Relaxed structures: Fm-3m Xe(111) on C2/c CaAl4O7(110)

7 cells of Xe(111) on 3 of CaAl4O7(110), with [1-21] along [1-10]; the film is strained by +4.7% and +3.9% in the plane and −1.5% along its normal. The learned potential PET-MAD placed the film on the substrate, for up to three pairs of terminations. DFT then relaxed up to 6 Å on each side of the interface, with the rest of the substrate held and the rest of the film rigid, and the same atoms of each slab alone.

The interface (Al72Ca18O126Xe42), relaxed in r2SCAN+rVV10:
258
Lattice="-1.8391 7.5744 0 -16.323 0 0 0 0 56" pbc="T T F"
O -13.621 5.923 7.429
O -8.18 5.923 7.429
O -2.739 5.923 7.429
Al -12.182 5.222 7.909
Al -6.741 5.222 7.909
Al -1.3 5.222 7.909
O -14.224 1.911 8.055
O -8.783 1.911 8.055
O -3.342 1.911 8.055
O -16.401 6.343 8.188
O -10.96 6.343 8.188
O -5.519 6.343 8.188
Ca -15.939 0.714 8.38
Ca -10.498 0.714 8.38
Ca -5.057 0.714 8.38
Al -14.777 6.052 8.74
Al -9.336 6.052 8.74
Al -3.895 6.052 8.74
O -12.134 3.77 8.82
O -6.693 3.77 8.82
O -1.252 3.77 8.82
Al -13.756 2.975 9.268
Al -8.315 2.975 9.268
Al -2.874 2.975 9.268
O -14.863 4.41 9.525
O -9.422 4.41 9.525
O -3.981 4.41 9.525
O -14.059 7.305 9.704
O -8.618 7.305 9.704
O -3.177 7.305 9.704
Al -16.39 3.699 10.184
Al -10.949 3.699 10.184
Al -5.508 3.699 10.184
O -16.009 2.017 10.412
O -10.568 2.017 10.412
O -5.127 2.017 10.412
O -13.271 2.376 10.868
O -7.83 2.376 10.868
O -2.389 2.376 10.868
Al -12.716 0.711 11.039
Al -7.275 0.711 11.039
Al -1.834 0.711 11.039
O -16.913 4.668 11.499
O -11.472 4.668 11.499
O -6.031 4.668 11.499
O -16.127 7.552 11.583
O -10.686 7.552 11.583
O -5.245 7.552 11.583
Al -15.438 1.298 11.906
Al -9.997 1.298 11.906
Al -4.556 1.298 11.906
O -11.574 0.564 12.414
O -6.133 0.564 12.414
O -0.692 0.564 12.414
Al -16.23 5.973 12.413
Al -10.789 5.973 12.413
Al -5.347 5.973 12.413
Ca -13.2 3.783 12.827
Ca -7.759 3.783 12.827
Ca -2.318 3.783 12.827
O -14.619 5.653 13.006
O -9.178 5.653 13.006
O -3.737 5.653 13.006
O -14.928 2.272 13.229
O -9.487 2.272 13.229
O -4.046 2.272 13.229
Al -13.513 6.856 13.658
Al -8.072 6.856 13.658
Al -2.631 6.856 13.658
O -17.34 6.198 13.762
O -11.899 6.198 13.762
O -6.458 6.198 13.762
O -11.781 3.363 14.658
O -6.34 3.363 14.658
O -0.899 3.363 14.658
Al -15.608 2.705 14.762
Al -10.167 2.705 14.762
Al -4.726 2.705 14.762
O -14.193 7.289 15.191
O -8.752 7.289 15.191
O -3.311 7.289 15.191
O -14.501 3.908 15.413
O -9.06 3.908 15.413
O -3.619 3.908 15.413
Ca -15.921 5.778 15.593
Ca -10.479 5.778 15.593
Ca -5.038 5.778 15.593
O -15.715 1.424 16.008
O -10.274 1.424 16.008
O -4.833 1.424 16.008
Al -12.887 3.602 16.005
Al -7.446 3.602 16.005
Al -2.005 3.602 16.005
Al -11.842 0.691 16.516
Al -6.401 0.691 16.516
Al -0.96 0.691 16.516
O -12.994 2.015 16.827
O -7.553 2.015 16.827
O -2.112 2.015 16.827
O -12.207 4.92 16.9
O -6.766 4.92 16.9
O -1.325 4.92 16.9
Al -14.563 1.302 17.363
Al -9.122 1.302 17.363
Al -3.681 1.302 17.363
O -15.921 7.202 17.568
O -10.479 7.202 17.568
O -5.038 7.202 17.568
O -13.2 7.543 18.039
O -7.759 7.543 18.039
O -2.318 7.543 18.039
Al -12.718 5.869 18.244
Al -7.277 5.869 18.244
Al -1.837 5.869 18.244
O -15.074 2.251 18.707
O -9.633 2.251 18.707
O -4.192 2.251 18.707
O -14.287 5.156 18.78
O -8.846 5.156 18.78
O -3.405 5.156 18.78
Al -15.439 6.48 19.091
Al -9.998 6.48 19.091
Al -4.557 6.48 19.091
Al -14.394 3.569 19.602
Al -8.953 3.569 19.602
Al -3.512 3.569 19.602
O -17.007 5.747 19.599
O -11.566 5.747 19.599
O -6.125 5.747 19.599
Ca -11.361 1.393 20.014
Ca -5.92 1.393 20.014
Ca -0.479 1.393 20.014
O -12.78 3.262 20.194
O -7.339 3.262 20.194
O -1.898 3.262 20.194
O -14.928 7.456 20.416
O -9.487 7.456 20.416
O -4.046 7.456 20.416
Al -17.114 4.465 20.845
Al -11.674 4.465 20.845
Al -6.233 4.465 20.845
O -15.501 3.808 20.949
O -10.06 3.808 20.949
O -4.619 3.808 20.949
O -15.383 0.973 21.845
O -9.942 0.973 21.845
O -4.501 0.973 21.845
Al -13.769 0.315 21.949
Al -8.328 0.315 21.949
Al -2.887 0.315 21.949
O -12.353 4.899 22.378
O -6.912 4.899 22.378
O -1.471 4.899 22.378
O -12.662 1.518 22.601
O -7.221 1.518 22.601
O -1.78 1.518 22.601
Ca -14.081 3.388 22.78
Ca -8.64 3.388 22.78
Ca -3.199 3.388 22.78
Al -16.493 1.198 23.195
Al -11.052 1.202 23.195
Al -5.609 1.204 23.198
O -15.697 6.61 23.198
O -10.257 6.612 23.197
O -4.819 6.599 23.187
Al -17.273 5.879 23.691
Al -11.833 5.88 23.691
Al -6.398 5.875 23.695
O -12.984 7.197 24.033
O -7.541 7.2 24.036
O -2.109 7.189 24.025
O -15.807 2.506 24.105
O -10.377 2.515 24.103
O -4.922 2.506 24.118
Al -3.681 6.445 24.56
Al -14.557 6.464 24.575
Al -9.117 6.468 24.575
O -8.581 4.801 24.745
O -14.028 4.798 24.764
O -3.145 4.783 24.769
O -16.733 5.154 25.188
O -11.291 5.161 25.19
O -5.842 5.155 25.19
Al -16.34 3.474 25.423
Al -10.909 3.478 25.425
Al -5.452 3.477 25.438
O -15.061 7.433 25.917
O -9.623 7.444 25.912
O -4.193 7.416 25.893
O -1.553 2.745 26.046
O -12.441 2.763 26.069
O -6.993 2.768 26.063
Al -8.114 4.179 26.338
Al -13.553 4.18 26.358
Al -2.654 4.167 26.358
Al -1.655 1.116 26.836
O -15.172 3.397 26.793
O -9.728 3.398 26.777
O -4.281 3.399 26.819
Al -12.558 1.143 26.88
Al -7.116 1.151 26.878
Ca -11.439 6.526 27.144
Ca -5.998 6.507 27.148
Ca -16.846 6.49 27.163
O -16.355 0.819 27.393
O -10.937 0.856 27.456
O -5.494 0.857 27.459
O -2.091 5.142 27.61
O -13.017 5.185 27.599
O -7.603 5.206 27.569
Al -15.19 1.983 27.781
Al -9.751 2.012 27.8
Al -4.266 1.968 27.777
O -13.716 1.295 28.188
O -8.276 1.308 28.177
O -2.799 1.252 28.154
Xe -11.2 3.374 30.034
Xe -16.594 3.057 30.158
Xe -3.23 6.348 30.695
Xe -14.486 6.595 30.712
Xe -4.711 2.029 30.869
Xe -7.413 5.107 30.968
Xe -8.671 0.233 31.352
Xe -13.746 2.175 33.943
Xe -16.903 5.415 34.25
Xe -1.815 1.162 34.303
Xe -9.389 3.249 34.359
Xe -4.905 4.425 34.41
Xe -6.108 0.02 34.538
Xe -12.6 6.415 34.568
Xe -15.641 0.371 37.882
Xe -11.24 1.453 37.882
Xe -6.839 2.535 37.882
Xe -2.438 3.617 37.882
Xe -14.36 4.699 37.882
Xe -9.959 5.781 37.882
Xe -5.558 6.863 37.882
Xe -8.733 0.731 41.362
Xe -4.332 1.813 41.362
Xe -16.254 2.895 41.362
Xe -11.853 3.978 41.362
Xe -7.452 5.06 41.362
Xe -3.051 6.142 41.362
Xe -14.973 7.224 41.362
Xe -6.248 0.05 44.921
Xe -1.847 1.132 44.921
Xe -13.769 2.214 44.921
Xe -9.368 3.296 44.921
Xe -4.967 4.378 44.921
Xe -16.889 5.46 44.921
Xe -12.488 6.543 44.921
Xe -15.649 0.376 48.48
Xe -11.248 1.458 48.48
Xe -6.847 2.54 48.48
Xe -2.446 3.622 48.48
Xe -14.368 4.704 48.48
Xe -9.967 5.786 48.48
Xe -5.566 6.869 48.48

The strained slab of Fm-3m Xe(111) alone (Xe42), relaxed in r2SCAN+rVV10:
42
Lattice="-1.8391 7.5744 0 -16.323 0 0 0 0 30.72" pbc="T T F"
Xe -8.751 0.706 6.503
Xe -4.362 1.772 6.511
Xe -16.283 2.869 6.511
Xe -11.888 3.937 6.516
Xe -7.479 5.026 6.513
Xe -3.073 6.105 6.514
Xe -14.997 7.193 6.511
Xe -1.833 1.073 10.068
Xe -13.764 2.155 10.065
Xe -9.361 3.255 10.059
Xe -4.958 4.326 10.057
Xe -16.874 5.404 10.077
Xe -12.48 6.492 10.06
Xe -8.077 7.574 10.057
Xe -15.638 0.374 13.619
Xe -11.237 1.456 13.619
Xe -6.836 2.538 13.619
Xe -2.435 3.62 13.619
Xe -14.357 4.702 13.619
Xe -9.956 5.784 13.619
Xe -5.555 6.866 13.619
Xe -8.73 0.734 17.1
Xe -4.329 1.817 17.1
Xe -16.251 2.898 17.1
Xe -11.85 3.981 17.1
Xe -7.449 5.063 17.1
Xe -3.048 6.145 17.1
Xe -14.97 7.227 17.1
Xe -6.245 0.053 20.659
Xe -1.844 1.135 20.659
Xe -13.766 2.217 20.659
Xe -9.365 3.3 20.659
Xe -4.964 4.381 20.659
Xe -16.887 5.464 20.659
Xe -12.486 6.546 20.659
Xe -15.646 0.379 24.218
Xe -11.245 1.461 24.218
Xe -6.844 2.543 24.218
Xe -2.443 3.625 24.218
Xe -14.365 4.708 24.218
Xe -9.964 5.79 24.218
Xe -5.563 6.872 24.218
